Relaxed structures from a DFT study of CH3C(CH2)CH3 adsorbed on Al/Sc-terminated Al3Sc(111)

They can include metastable forms and reference structures, such as a clean host or a free molecule. Learned potentials proposed many of the starting structures, and made any amorphous part.

A slab (Al48C4H8Sc16), relaxed in rev-vdW-DF2 with the first 32 atoms held:
76
Lattice="11.5808 0 0 -5.7904 10.0292 0 0 0 25" pbc="T T F"
Sc 0 0 6
Al 2.895 0 6
Sc 5.79 0 6
Al 8.686 0 6
Al -1.448 2.507 6
Al 1.448 2.507 6
Al 4.343 2.507 6
Al 7.238 2.507 6
Sc -2.895 5.015 6
Al 0 5.015 6
Sc 2.895 5.015 6
Al 5.79 5.015 6
Al -4.343 7.522 6
Al -1.448 7.522 6
Al 1.448 7.522 6
Al 4.343 7.522 6
Al 1.448 0.836 8.364
Al 4.343 0.836 8.364
Al 7.238 0.836 8.364
Al 10.133 0.836 8.364
Sc 0 3.343 8.364
Al 2.895 3.343 8.364
Sc 5.79 3.343 8.364
Al 8.686 3.343 8.364
Al -1.448 5.85 8.364
Al 1.448 5.85 8.364
Al 4.343 5.85 8.364
Al 7.238 5.85 8.364
Sc -2.895 8.358 8.364
Al 0 8.358 8.364
Sc 2.895 8.358 8.364
Al 5.79 8.358 8.364
Sc 2.895 1.676 10.71
Sc 8.679 1.676 10.712
Sc -0.005 6.691 10.716
Sc 5.786 6.684 10.71
Al -0.003 1.688 10.791
Al 5.787 1.709 10.769
Al -1.424 4.167 10.766
Al 1.412 4.164 10.77
Al 4.365 4.166 10.763
Al 7.205 4.164 10.768
Al -2.9 6.726 10.771
Al 2.891 6.726 10.772
Al -4.341 9.193 10.789
Al -1.484 9.178 10.772
Al 1.469 9.181 10.765
Al 4.327 9.188 10.796
Sc 5.786 0.003 13.056
Sc -2.899 5.019 13.055
Sc 2.895 5.017 13.054
Sc 0 0.007 13.218
Al 1.437 2.542 13.199
Al 4.361 2.528 13.241
Al -1.435 2.554 13.193
Al -0.006 4.998 13.247
Al 5.782 4.991 13.241
Al -4.315 7.529 13.197
Al 1.461 7.54 13.248
Al 4.316 7.515 13.218
Al -2.888 10.003 13.196
Al 2.866 9.998 13.197
Al 7.224 2.517 13.26
Al -1.461 7.532 13.261
H 10.612 0.996 15.924
C 11.183 0.069 16.018
H 4.836 9.16 15.952
H 2.605 1.397 16.157
H -3.165 8.824 16.196
C 0.901 0.086 16.396
H 1.05 2.251 16.382
H 6.875 7.954 16.448
C 1.632 1.367 16.674
C -4.138 8.856 16.713
H 1.849 1.432 17.755
H -3.921 8.828 17.796

A slab (Al48C4H8Sc16), relaxed in rev-vdW-DF2 with the first 32 atoms held:
76
Lattice="11.5808 0 0 -5.7904 10.0292 0 0 0 25" pbc="T T F"
Sc 0 0 6
Al 2.895 0 6
Sc 5.79 0 6
Al 8.686 0 6
Al -1.448 2.507 6
Al 1.448 2.507 6
Al 4.343 2.507 6
Al 7.238 2.507 6
Sc -2.895 5.015 6
Al 0 5.015 6
Sc 2.895 5.015 6
Al 5.79 5.015 6
Al -4.343 7.522 6
Al -1.448 7.522 6
Al 1.448 7.522 6
Al 4.343 7.522 6
Al 1.448 0.836 8.364
Al 4.343 0.836 8.364
Al 7.238 0.836 8.364
Al 10.133 0.836 8.364
Sc 0 3.343 8.364
Al 2.895 3.343 8.364
Sc 5.79 3.343 8.364
Al 8.686 3.343 8.364
Al -1.448 5.85 8.364
Al 1.448 5.85 8.364
Al 4.343 5.85 8.364
Al 7.238 5.85 8.364
Sc -2.895 8.358 8.364
Al 0 8.358 8.364
Sc 2.895 8.358 8.364
Al 5.79 8.358 8.364
Sc 2.894 1.675 10.711
Sc 8.679 1.675 10.711
Sc -0.006 6.689 10.716
Sc 5.786 6.683 10.709
Al -0.003 1.686 10.793
Al 5.787 1.708 10.768
Al -1.425 4.167 10.764
Al 1.41 4.161 10.772
Al 4.364 4.165 10.763
Al 7.204 4.162 10.768
Al -2.9 6.725 10.772
Al 2.89 6.723 10.769
Al -4.34 9.191 10.792
Al -1.484 9.178 10.772
Al 1.469 9.179 10.765
Al 4.327 9.187 10.793
Sc 5.786 0.001 13.056
Sc 2.892 5.015 13.054
Sc 8.68 5.016 13.055
Sc 11.568 0.001 13.219
Al 1.436 2.538 13.215
Al 4.358 2.527 13.242
Al -1.435 2.55 13.185
Al -0.009 4.996 13.245
Al 5.779 4.99 13.241
Al -4.317 7.524 13.2
Al 1.459 7.537 13.244
Al 4.311 7.513 13.206
Al -2.889 10.001 13.203
Al 2.866 9.996 13.19
Al 7.22 2.515 13.258
Al -1.463 7.53 13.263
H 0.894 0.925 15.934
H -4.917 9.088 15.954
C -5.47 10.028 16.022
H 8.899 1.327 16.137
H 3.082 8.76 16.187
C 10.6 0.017 16.393
H -1.129 2.183 16.378
H 4.62 7.884 16.441
C 9.868 1.297 16.665
C 4.055 8.788 16.706
H 9.638 1.363 17.743
H 3.836 8.759 17.788

A slab (Al48C4H8Sc16), relaxed in rev-vdW-DF2 with the first 32 atoms held:
76
Lattice="11.5808 0 0 -5.7904 10.0292 0 0 0 25" pbc="T T F"
Sc 0 0 6
Al 2.895 0 6
Sc 5.79 0 6
Al 8.686 0 6
Al -1.448 2.507 6
Al 1.448 2.507 6
Al 4.343 2.507 6
Al 7.238 2.507 6
Sc -2.895 5.015 6
Al 0 5.015 6
Sc 2.895 5.015 6
Al 5.79 5.015 6
Al -4.343 7.522 6
Al -1.448 7.522 6
Al 1.448 7.522 6
Al 4.343 7.522 6
Al 1.448 0.836 8.364
Al 4.343 0.836 8.364
Al 7.238 0.836 8.364
Al 10.133 0.836 8.364
Sc 0 3.343 8.364
Al 2.895 3.343 8.364
Sc 5.79 3.343 8.364
Al 8.686 3.343 8.364
Al -1.448 5.85 8.364
Al 1.448 5.85 8.364
Al 4.343 5.85 8.364
Al 7.238 5.85 8.364
Sc -2.895 8.358 8.364
Al 0 8.358 8.364
Sc 2.895 8.358 8.364
Al 5.79 8.358 8.364
Al 0.013 1.695 10.737
Sc 2.888 1.668 10.74
Al 5.769 1.692 10.733
Al 1.425 4.175 10.74
Al 4.349 4.175 10.736
Sc 0.008 6.715 10.687
Sc 5.777 6.71 10.691
Al 1.468 9.201 10.749
Al 4.318 9.199 10.748
Sc 8.69 1.707 10.826
Al -1.423 4.177 10.81
Al 7.201 4.171 10.827
Al -2.901 6.67 10.808
Al 2.892 6.747 10.757
Al -4.309 9.163 10.758
Al -1.494 9.165 10.756
Sc 2.892 5.018 13.027
Sc -0.03 10.004 13.024
Sc 5.8 10.011 13.028
Al 0.084 5.042 13.069
Al 5.682 5.06 13.089
Al 1.448 2.498 13.229
Al 4.344 2.508 13.226
Al -4.328 7.512 13.242
Al -1.476 7.526 13.19
Al -2.91 9.972 13.242
Al 2.866 9.98 13.183
Al -1.29 2.548 13.308
Al 7.086 2.48 13.269
Sc 8.692 4.866 13.278
Al 1.455 7.533 13.264
Al 4.319 7.539 13.26
C 7.844 3.457 14.998
C 9.353 3.31 15.179
H 7.49 4.497 15.209
H -1.855 5.501 15.383
H 9.211 1.151 15.638
H 7.257 2.859 15.716
C -1.642 4.531 15.89
C 9.678 2.069 16.029
H -0.547 4.47 15.992
H -0.818 1.891 16.108
H -2.09 4.628 16.899
H 9.283 2.226 17.053

A slab (Al48C4H8Sc16), relaxed in rev-vdW-DF2 with the first 32 atoms held:
76
Lattice="11.5808 0 0 -5.7904 10.0292 0 0 0 25" pbc="T T F"
Sc 0 0 6
Al 2.895 0 6
Sc 5.79 0 6
Al 8.686 0 6
Al -1.448 2.507 6
Al 1.448 2.507 6
Al 4.343 2.507 6
Al 7.238 2.507 6
Sc -2.895 5.015 6
Al 0 5.015 6
Sc 2.895 5.015 6
Al 5.79 5.015 6
Al -4.343 7.522 6
Al -1.448 7.522 6
Al 1.448 7.522 6
Al 4.343 7.522 6
Al 1.448 0.836 8.364
Al 4.343 0.836 8.364
Al 7.238 0.836 8.364
Al 10.133 0.836 8.364
Sc 0 3.343 8.364
Al 2.895 3.343 8.364
Sc 5.79 3.343 8.364
Al 8.686 3.343 8.364
Al -1.448 5.85 8.364
Al 1.448 5.85 8.364
Al 4.343 5.85 8.364
Al 7.238 5.85 8.364
Sc -2.895 8.358 8.364
Al 0 8.358 8.364
Sc 2.895 8.358 8.364
Al 5.79 8.358 8.364
Sc 2.888 1.675 10.709
Sc 8.685 1.676 10.71
Sc -0.003 6.685 10.711
Sc 5.786 6.689 10.716
Al -0.003 1.709 10.768
Al 5.788 1.687 10.793
Al -1.425 4.166 10.764
Al 1.415 4.164 10.768
Al 4.366 4.167 10.765
Al 7.202 4.163 10.772
Al -2.899 6.724 10.772
Al 2.892 6.727 10.773
Al -4.32 9.18 10.766
Al -1.463 9.187 10.796
Al 1.45 9.192 10.787
Al 4.308 9.177 10.77
Sc -0.002 0.002 13.055
Sc 2.894 5.016 13.056
Sc 8.685 5.014 13.055
Sc 5.791 0.005 13.219
Al -1.429 2.528 13.242
Al 4.356 2.547 13.194
Al 7.228 2.534 13.208
Al -0.008 4.99 13.243
Al 5.785 4.995 13.245
Al -4.328 7.537 13.248
Al -1.477 7.515 13.214
Al 1.482 7.525 13.196
Al -2.923 10.001 13.199
Al 2.909 9.999 13.185
Al 1.434 2.517 13.258
Al 4.333 7.529 13.262
H 0.309 8.725 15.927
H -1.266 9.723 15.947
C -0.175 9.7 16.016
H 8.329 1.52 16.153
H 6.135 2.913 16.197
C 6.315 0.766 16.391
H 4.578 2.067 16.432
H 2.441 9.777 16.383
C 7.788 0.71 16.672
C 5.642 2.069 16.706
H 7.957 0.863 17.752
H 5.723 2.264 17.79

A slab (Al48C4H8Sc16), relaxed in rev-vdW-DF2 with the first 32 atoms held:
76
Lattice="11.5808 0 0 -5.7904 10.0292 0 0 0 25" pbc="T T F"
Sc 0 0 6
Al 2.895 0 6
Sc 5.79 0 6
Al 8.686 0 6
Al -1.448 2.507 6
Al 1.448 2.507 6
Al 4.343 2.507 6
Al 7.238 2.507 6
Sc -2.895 5.015 6
Al 0 5.015 6
Sc 2.895 5.015 6
Al 5.79 5.015 6
Al -4.343 7.522 6
Al -1.448 7.522 6
Al 1.448 7.522 6
Al 4.343 7.522 6
Al 1.448 0.836 8.364
Al 4.343 0.836 8.364
Al 7.238 0.836 8.364
Al 10.133 0.836 8.364
Sc 0 3.343 8.364
Al 2.895 3.343 8.364
Sc 5.79 3.343 8.364
Al 8.686 3.343 8.364
Al -1.448 5.85 8.364
Al 1.448 5.85 8.364
Al 4.343 5.85 8.364
Al 7.238 5.85 8.364
Sc -2.895 8.358 8.364
Al 0 8.358 8.364
Sc 2.895 8.358 8.364
Al 5.79 8.358 8.364
Al -0.02 1.699 10.74
Al 5.803 1.686 10.729
Sc 8.681 1.667 10.74
Al -1.44 4.173 10.733
Al 7.216 4.175 10.742
Sc -0.012 6.71 10.687
Sc 5.8 6.712 10.693
Al -4.324 9.201 10.749
Al 1.483 9.165 10.75
Sc 2.887 1.706 10.824
Al 1.414 4.174 10.818
Al 4.367 4.173 10.825
Al -2.898 6.746 10.757
Al 2.896 6.667 10.81
Al -1.477 9.196 10.752
Al 4.298 9.16 10.765
Sc 8.677 5.016 13.028
Sc 0.023 10.003 13.027
Sc 5.774 10.009 13.025
Al -0.108 5.037 13.066
Al 5.875 5.059 13.097
Al 7.234 2.502 13.221
Al 10.13 2.501 13.23
Al 1.475 7.536 13.182
Al -2.888 9.98 13.187
Al 2.899 9.972 13.243
Al 1.282 2.535 13.321
Al 4.487 2.488 13.257
Sc 2.883 4.861 13.291
Al -4.323 7.546 13.263
Al -1.46 7.524 13.263
Al 4.327 7.503 13.252
C 3.727 3.431 15.006
C 2.215 3.315 15.185
H 4.108 4.452 15.248
H 1.882 5.521 15.361
H 2.303 1.16 15.672
H 4.297 2.79 15.699
C 1.655 4.557 15.878
H 0.559 4.518 15.983
H 0.768 1.943 16.129
C 1.858 2.094 16.05
H 2.108 4.661 16.884
H 2.255 2.257 17.073
